Relaxed structures from a DFT study of the gas-phase ligand exchange SiCl(CH3)3 + Zn(C2H5)2 → SiCl(CH2CH3)(CH3)2 + Zn(C2H5)(CH3)

They can include metastable forms and fragments. Learned potentials proposed many of the starting structures.

A free molecule (4 C, 1 Cl, 11 H and 1 Si atoms, singlet), relaxed in ωB97X-D3(BJ):
17
pbc="F F F"
C 0.377 1.483 1.709
H 0.436 2.55 1.976
H 1.395 1.068 1.788
H -0.242 0.982 2.471
C -0.205 1.278 0.306
H 0.424 1.78 -0.451
H -1.202 1.745 0.23
Si -0.371 -0.508 -0.204
C 1.25 -1.416 -0.089
H 1.648 -1.389 0.937
H 1.995 -0.961 -0.761
H 1.126 -2.472 -0.377
C -1.121 -0.659 -1.901
H -1.269 -1.716 -2.172
H -0.463 -0.198 -2.655
H -2.099 -0.155 -1.944
Cl -1.677 -1.414 1.138
